Relaxed structures from a DFT study of As on C's site at the Lomer edge dislocation in C (Fd-3m)

They can include metastable forms and reference structures, such as a clean host or a free molecule. Learned potentials proposed many of the starting structures, and made any amorphous part.

Carriers that the clean core traps (C560, charge +2), relaxed in r2SCAN:
560
Lattice="12.608 -12.6352 -1.2587 12.6073 12.6352 1.2585 0 0 10.0687" pbc="T T T"
C 12.606 -11.272 -0.001
C 13.981 -10.379 -0.001
C 11.47 -10.333 -0.001
C 12.912 -7.665 -0.002
C 15.448 -7.687 -0.001
C 7.976 -7.564 -0.002
C 10.439 -7.628 -0.003
C 11.691 -6.757 -0.001
C 14.194 -6.77 -0.001
C 16.755 -6.781 -0.001
C 6.724 -6.733 0.001
C 9.227 -6.739 0
C 5.478 -4.233 -0.001
C 7.961 -4.233 -0.002
C 10.399 -4.133 -0.002
C 12.868 -4.069 -0.002
C 15.414 -4.031 -0.002
C 18.017 -3.969 -0.001
C 20.64 -3.969 -0.001
C 6.722 -3.436 0.001
C 4.306 -3.308 0.001
C 9.137 -3.306 0
C 11.562 -3.19 0
C 14.068 -3.146 -0.001
C 16.651 -3.086 -0.001
C 22.009 -3.086 -0.001
C 19.33 -2.995 -0.001
C 5.92 -0.851 0
C 7.52 -0.851 0
C 0.978 -0.473 -0.001
C 3.492 -0.548 0
C 9.948 -0.548 -0.002
C 12.463 -0.473 -0.002
C 14.998 -0.421 -0.002
C 23.659 -0.422 -0.001
C 17.607 -0.306 -0.002
C 21.052 -0.307 -0.002
C 12.465 -12.159 1.258
C 14.067 -9.484 1.257
C 11.562 -9.44 1.256
C 12.87 -8.561 1.257
C 15.414 -8.6 1.258
C 10.403 -8.498 1.257
C 6.72 -5.899 1.257
C 9.224 -5.893 1.256
C 11.69 -5.874 1.256
C 14.193 -5.861 1.257
C 16.754 -5.852 1.257
C 19.329 -5.846 1.257
C 5.468 -5.068 1.26
C 7.978 -5.067 1.259
C 10.441 -5.002 1.258
C 12.913 -4.966 1.258
C 15.449 -4.944 1.258
C 18.036 -4.903 1.258
C 6.72 -2.628 1.258
C 4.373 -2.441 1.259
C 9.067 -2.441 1.257
C 11.468 -2.298 1.256
C 13.979 -2.252 1.257
C 16.583 -2.181 1.257
C 22.075 -2.182 1.257
C 19.328 -2.071 1.257
C 5.634 -1.679 1.259
C 7.807 -1.678 1.259
C 3.311 -1.437 1.26
C 10.132 -1.435 1.259
C 12.607 -1.359 1.258
C 15.142 -1.306 1.258
C 23.518 -1.307 1.258
C 17.777 -1.184 1.258
C 20.885 -1.185 1.258
C 5.166 1.187 1.258
C 8.274 1.187 1.258
C 2.532 1.31 1.258
C 10.909 1.309 1.257
C 13.444 1.362 1.257
C 15.919 1.438 1.257
C 22.74 1.439 1.256
C 18.243 1.681 1.257
C 20.417 1.681 1.256
C 6.722 2.073 1.258
C 3.976 2.184 1.258
C 9.468 2.183 1.259
C 12.072 2.254 1.259
C 14.583 2.301 1.259
C 16.984 2.443 1.259
C 21.678 2.444 1.257
C 19.331 2.631 1.258
C 5.427 4.905 1.258
C 8.015 4.905 1.258
C 10.602 4.947 1.258
C 13.138 4.968 1.258
C 15.61 5.005 1.257
C 18.073 5.071 1.257
C 6.722 5.848 1.258
C 9.297 5.854 1.258
C 11.858 5.864 1.259
C 14.361 5.877 1.259
C 16.827 5.896 1.26
C 15.648 8.501 1.258
C 10.636 8.603 1.258
C 13.181 8.564 1.258
C 14.489 9.443 1.259
C 11.984 9.487 1.259
C 12.606 -11.272 2.516
C 13.981 -10.379 2.516
C 11.47 -10.333 2.516
C 12.912 -7.665 2.515
C 15.448 -7.687 2.516
C 7.976 -7.564 2.515
C 10.439 -7.628 2.515
C 11.691 -6.757 2.516
C 14.194 -6.77 2.516
C 16.755 -6.781 2.516
C 6.724 -6.733 2.518
C 9.227 -6.739 2.517
C 5.478 -4.233 2.516
C 7.961 -4.233 2.515
C 10.399 -4.133 2.515
C 12.868 -4.069 2.515
C 15.414 -4.031 2.515
C 18.017 -3.969 2.516
C 20.64 -3.969 2.516
C 6.722 -3.436 2.518
C 4.306 -3.308 2.518
C 9.137 -3.306 2.517
C 11.562 -3.19 2.517
C 14.068 -3.146 2.516
C 16.651 -3.086 2.517
C 22.009 -3.086 2.517
C 19.33 -2.995 2.517
C 5.92 -0.851 2.517
C 7.52 -0.851 2.517
C 0.978 -0.473 2.517
C 3.492 -0.548 2.517
C 9.948 -0.548 2.516
C 12.463 -0.473 2.515
C 14.998 -0.421 2.515
C 23.659 -0.422 2.516
C 17.607 -0.306 2.515
C 21.052 -0.307 2.515
C 4.998 0.31 2.518
C 8.445 0.309 2.517
C 2.391 0.425 2.517
C 11.053 0.424 2.517
C 13.588 0.475 2.517
C 16.103 0.551 2.517
C 22.558 0.551 2.516
C 18.53 0.854 2.516
C 20.131 0.854 2.516
C 6.721 2.998 2.516
C 4.042 3.089 2.516
C 9.4 3.088 2.516
C 11.983 3.149 2.516
C 14.489 3.193 2.516
C 16.914 3.309 2.516
C 21.745 3.311 2.515
C 19.329 3.439 2.515
C 5.41 3.971 2.517
C 8.034 3.971 2.517
C 10.637 4.034 2.517
C 13.183 4.072 2.518
C 15.651 4.136 2.518
C 18.089 4.236 2.518
C 20.573 4.236 2.517
C 16.824 6.742 2.516
C 9.296 6.783 2.516
C 11.857 6.772 2.517
C 14.359 6.76 2.517
C 15.611 7.631 2.518
C 8.016 7.732 2.517
C 10.603 7.69 2.517
C 13.139 7.668 2.518
C 14.58 10.336 2.517
C 12.07 10.382 2.517
C 13.444 11.275 2.517
C 12.465 -12.159 3.775
C 14.067 -9.484 3.774
C 11.562 -9.44 3.774
C 12.87 -8.561 3.775
C 15.414 -8.6 3.775
C 10.403 -8.498 3.775
C 6.72 -5.899 3.774
C 9.224 -5.893 3.773
C 11.69 -5.874 3.773
C 14.193 -5.861 3.774
C 16.754 -5.852 3.774
C 19.329 -5.846 3.775
C 5.468 -5.068 3.777
C 7.978 -5.067 3.776
C 10.441 -5.002 3.776
C 12.913 -4.966 3.775
C 15.449 -4.944 3.775
C 18.036 -4.903 3.775
C 6.72 -2.628 3.775
C 4.373 -2.441 3.776
C 9.067 -2.441 3.774
C 11.468 -2.298 3.774
C 13.979 -2.252 3.774
C 16.583 -2.181 3.774
C 22.075 -2.182 3.775
C 19.328 -2.071 3.774
C 5.634 -1.679 3.776
C 7.807 -1.678 3.776
C 3.311 -1.437 3.777
C 10.132 -1.435 3.776
C 12.607 -1.359 3.776
C 15.142 -1.306 3.775
C 23.518 -1.307 3.775
C 17.777 -1.184 3.775
C 20.885 -1.185 3.775
C 5.166 1.187 3.775
C 8.274 1.187 3.775
C 2.532 1.31 3.775
C 10.909 1.309 3.775
C 13.444 1.362 3.774
C 15.919 1.438 3.774
C 22.74 1.439 3.773
C 18.243 1.681 3.774
C 20.417 1.681 3.774
C 6.722 2.073 3.776
C 3.976 2.184 3.776
C 9.468 2.183 3.776
C 12.072 2.254 3.776
C 14.583 2.301 3.776
C 16.984 2.443 3.776
C 21.678 2.444 3.774
C 19.331 2.631 3.775
C 5.427 4.905 3.775
C 8.015 4.905 3.775
C 10.602 4.947 3.775
C 13.138 4.968 3.775
C 15.61 5.005 3.774
C 18.073 5.071 3.774
C 6.722 5.848 3.775
C 9.297 5.854 3.776
C 11.858 5.864 3.776
C 14.361 5.877 3.777
C 16.827 5.896 3.777
C 15.648 8.501 3.775
C 10.636 8.603 3.775
C 13.181 8.564 3.776
C 14.489 9.443 3.776
C 11.984 9.487 3.776
C 12.606 -11.272 5.033
C 13.981 -10.379 5.033
C 11.47 -10.333 5.033
C 12.912 -7.665 5.032
C 15.448 -7.687 5.033
C 7.976 -7.564 5.032
C 10.439 -7.628 5.032
C 11.691 -6.757 5.033
C 14.194 -6.77 5.033
C 16.755 -6.781 5.034
C 6.724 -6.733 5.035
C 9.227 -6.739 5.034
C 5.478 -4.233 5.033
C 7.961 -4.233 5.032
C 10.399 -4.133 5.032
C 12.868 -4.069 5.032
C 15.414 -4.031 5.033
C 18.017 -3.969 5.033
C 20.64 -3.969 5.033
C 6.722 -3.436 5.035
C 4.306 -3.308 5.035
C 9.137 -3.306 5.035
C 11.562 -3.19 5.034
C 14.068 -3.146 5.034
C 16.651 -3.086 5.034
C 22.009 -3.086 5.034
C 19.33 -2.995 5.034
C 5.92 -0.851 5.035
C 7.52 -0.851 5.034
C 0.978 -0.473 5.034
C 3.492 -0.548 5.034
C 9.948 -0.548 5.033
C 12.463 -0.473 5.033
C 14.998 -0.421 5.033
C 23.659 -0.422 5.033
C 17.607 -0.306 5.033
C 21.052 -0.307 5.033
C 4.998 0.31 5.035
C 8.445 0.309 5.035
C 2.391 0.425 5.034
C 11.053 0.424 5.035
C 13.588 0.475 5.035
C 16.103 0.551 5.034
C 22.558 0.551 5.033
C 18.53 0.854 5.033
C 20.131 0.854 5.033
C 6.721 2.998 5.034
C 4.042 3.089 5.033
C 9.4 3.088 5.034
C 11.983 3.149 5.033
C 14.489 3.193 5.033
C 16.914 3.309 5.033
C 21.745 3.311 5.032
C 19.329 3.439 5.032
C 5.41 3.971 5.034
C 8.034 3.971 5.034
C 10.637 4.034 5.035
C 13.183 4.072 5.035
C 15.651 4.136 5.035
C 18.089 4.236 5.035
C 20.573 4.236 5.034
C 16.824 6.742 5.033
C 9.296 6.783 5.033
C 11.857 6.772 5.034
C 14.359 6.76 5.034
C 15.611 7.631 5.035
C 8.016 7.732 5.034
C 10.603 7.69 5.034
C 13.139 7.668 5.035
C 14.58 10.336 5.034
C 12.07 10.382 5.034
C 13.444 11.275 5.034
C 12.465 -12.159 6.292
C 14.067 -9.484 6.291
C 11.562 -9.44 6.291
C 12.87 -8.561 6.292
C 15.414 -8.6 6.292
C 10.403 -8.498 6.292
C 6.72 -5.899 6.291
C 9.224 -5.893 6.29
C 11.69 -5.874 6.291
C 14.193 -5.861 6.291
C 16.754 -5.852 6.292
C 19.329 -5.846 6.292
C 5.468 -5.068 6.294
C 7.978 -5.067 6.293
C 10.441 -5.002 6.293
C 12.913 -4.966 6.292
C 15.449 -4.944 6.292
C 18.036 -4.903 6.292
C 6.72 -2.628 6.292
C 4.373 -2.441 6.293
C 9.067 -2.441 6.291
C 11.468 -2.298 6.291
C 13.979 -2.252 6.291
C 16.583 -2.181 6.291
C 22.075 -2.182 6.292
C 19.328 -2.071 6.292
C 5.634 -1.679 6.294
C 7.807 -1.678 6.294
C 3.311 -1.437 6.294
C 10.132 -1.435 6.293
C 12.607 -1.359 6.293
C 15.142 -1.306 6.293
C 23.518 -1.307 6.292
C 17.777 -1.184 6.292
C 20.885 -1.185 6.292
C 5.166 1.187 6.292
C 8.274 1.187 6.292
C 2.532 1.31 6.292
C 10.909 1.309 6.292
C 13.444 1.362 6.292
C 15.919 1.438 6.291
C 22.74 1.439 6.291
C 18.243 1.681 6.291
C 20.417 1.681 6.291
C 6.722 2.073 6.293
C 3.976 2.184 6.293
C 9.468 2.183 6.293
C 12.072 2.254 6.293
C 14.583 2.301 6.294
C 16.984 2.443 6.293
C 21.678 2.444 6.291
C 19.331 2.631 6.292
C 5.427 4.905 6.292
C 8.015 4.905 6.292
C 10.602 4.947 6.292
C 13.138 4.968 6.292
C 15.61 5.005 6.292
C 18.073 5.071 6.291
C 6.722 5.848 6.293
C 9.297 5.854 6.293
C 11.858 5.864 6.293
C 14.361 5.877 6.294
C 16.827 5.896 6.294
C 15.648 8.501 6.293
C 10.636 8.603 6.292
C 13.181 8.564 6.293
C 14.489 9.443 6.294
C 11.984 9.487 6.293
C 12.606 -11.272 7.55
C 11.47 -10.333 7.55
C 12.912 -7.665 7.549
C 7.976 -7.564 7.549
C 10.439 -7.628 7.549
C 7.961 -4.233 7.55
C 10.399 -4.133 7.549
C 12.868 -4.069 7.549
C 15.414 -4.031 7.55
C 9.948 -0.548 7.55
C 12.463 -0.473 7.55
C 14.998 -0.421 7.55
C 17.607 -0.306 7.55
C 21.052 -0.307 7.55
C 20.13 0.854 7.55
C 16.914 3.309 7.55
C 21.745 3.31 7.549
C 19.329 3.439 7.549
C 13.981 -10.379 7.55
C 15.448 -7.687 7.55
C 11.691 -6.757 7.551
C 14.194 -6.77 7.551
C 16.755 -6.781 7.551
C 6.724 -6.733 7.552
C 9.227 -6.739 7.551
C 5.478 -4.233 7.55
C 18.017 -3.969 7.55
C 20.64 -3.969 7.55
C 6.722 -3.436 7.552
C 4.306 -3.308 7.553
C 9.137 -3.306 7.552
C 11.562 -3.19 7.551
C 14.068 -3.146 7.551
C 16.651 -3.086 7.551
C 22.009 -3.086 7.551
C 19.33 -2.995 7.551
C 5.92 -0.851 7.552
C 7.52 -0.851 7.551
C 0.978 -0.473 7.551
C 3.492 -0.548 7.551
C 23.659 -0.422 7.55
C 4.998 0.31 7.552
C 8.445 0.309 7.552
C 2.391 0.425 7.551
C 11.053 0.424 7.552
C 13.588 0.475 7.552
C 16.103 0.551 7.551
C 22.558 0.551 7.55
C 18.53 0.854 7.55
C 6.721 2.998 7.551
C 4.042 3.089 7.551
C 9.4 3.088 7.551
C 11.983 3.149 7.551
C 14.489 3.193 7.55
C 5.41 3.971 7.551
C 8.034 3.971 7.551
C 10.637 4.034 7.552
C 13.183 4.072 7.552
C 15.651 4.136 7.552
C 18.089 4.236 7.552
C 20.573 4.236 7.551
C 16.824 6.742 7.55
C 9.296 6.783 7.551
C 11.857 6.772 7.551
C 14.359 6.76 7.551
C 15.611 7.631 7.552
C 8.016 7.732 7.551
C 10.603 7.69 7.551
C 13.139 7.668 7.552
C 14.58 10.336 7.552
C 12.07 10.382 7.551
C 13.444 11.275 7.552
C 12.465 -12.159 8.809
C 14.067 -9.484 8.809
C 11.562 -9.44 8.808
C 12.87 -8.561 8.809
C 15.414 -8.6 8.809
C 10.403 -8.498 8.809
C 6.72 -5.899 8.808
C 9.224 -5.893 8.808
C 11.69 -5.874 8.808
C 14.193 -5.861 8.808
C 16.754 -5.852 8.809
C 19.329 -5.846 8.809
C 5.468 -5.068 8.811
C 7.978 -5.067 8.811
C 10.441 -5.002 8.81
C 12.913 -4.966 8.809
C 15.449 -4.944 8.809
C 18.036 -4.903 8.81
C 6.72 -2.628 8.809
C 4.373 -2.441 8.81
C 9.067 -2.441 8.808
C 11.468 -2.298 8.808
C 13.979 -2.252 8.808
C 16.583 -2.181 8.808
C 22.075 -2.182 8.809
C 19.329 -2.071 8.809
C 5.634 -1.679 8.811
C 7.807 -1.678 8.811
C 3.311 -1.437 8.811
C 10.132 -1.435 8.81
C 12.607 -1.359 8.81
C 15.142 -1.306 8.81
C 23.518 -1.307 8.809
C 17.777 -1.184 8.809
C 20.884 -1.185 8.809
C 5.166 1.187 8.81
C 8.274 1.187 8.809
C 2.532 1.31 8.809
C 10.909 1.309 8.809
C 13.444 1.362 8.809
C 15.919 1.438 8.809
C 22.74 1.439 8.808
C 18.243 1.681 8.808
C 20.417 1.681 8.808
C 6.722 2.073 8.81
C 3.976 2.184 8.81
C 9.468 2.183 8.81
C 12.072 2.254 8.811
C 14.583 2.301 8.811
C 16.984 2.443 8.811
C 21.678 2.444 8.808
C 19.331 2.631 8.809
C 5.427 4.905 8.809
C 8.015 4.905 8.809
C 10.602 4.947 8.809
C 13.138 4.968 8.809
C 15.61 5.005 8.809
C 18.073 5.071 8.808
C 6.722 5.848 8.81
C 9.297 5.854 8.81
C 11.858 5.864 8.81
C 14.361 5.877 8.811
C 16.827 5.896 8.811
C 15.648 8.501 8.81
C 10.636 8.603 8.809
C 13.181 8.564 8.81
C 14.489 9.443 8.811
C 11.984 9.487 8.81
C 4.998 0.31 10.069
C 8.445 0.309 10.069
C 2.391 0.425 10.069
C 11.053 0.424 10.069
C 13.588 0.475 10.069
C 16.103 0.551 10.069
C 22.558 0.551 10.067
C 18.53 0.854 10.068
C 20.13 0.854 10.067
C 6.721 2.998 10.068
C 4.042 3.089 10.068
C 9.4 3.088 10.068
C 11.983 3.149 10.068
C 14.489 3.193 10.068
C 16.914 3.309 10.067
C 21.745 3.31 10.066
C 19.329 3.439 10.067
C 5.41 3.971 10.068
C 8.034 3.971 10.068
C 10.637 4.034 10.069
C 13.183 4.072 10.069
C 15.651 4.136 10.07
C 18.089 4.236 10.069
C 20.573 4.236 10.068
C 16.824 6.742 10.067
C 9.296 6.783 10.068
C 11.857 6.772 10.068
C 14.359 6.76 10.068
C 15.611 7.631 10.07
C 8.016 7.732 10.068
C 10.603 7.69 10.069
C 13.139 7.668 10.069
C 14.58 10.336 10.069
C 12.07 10.382 10.068
C 13.444 11.275 10.069
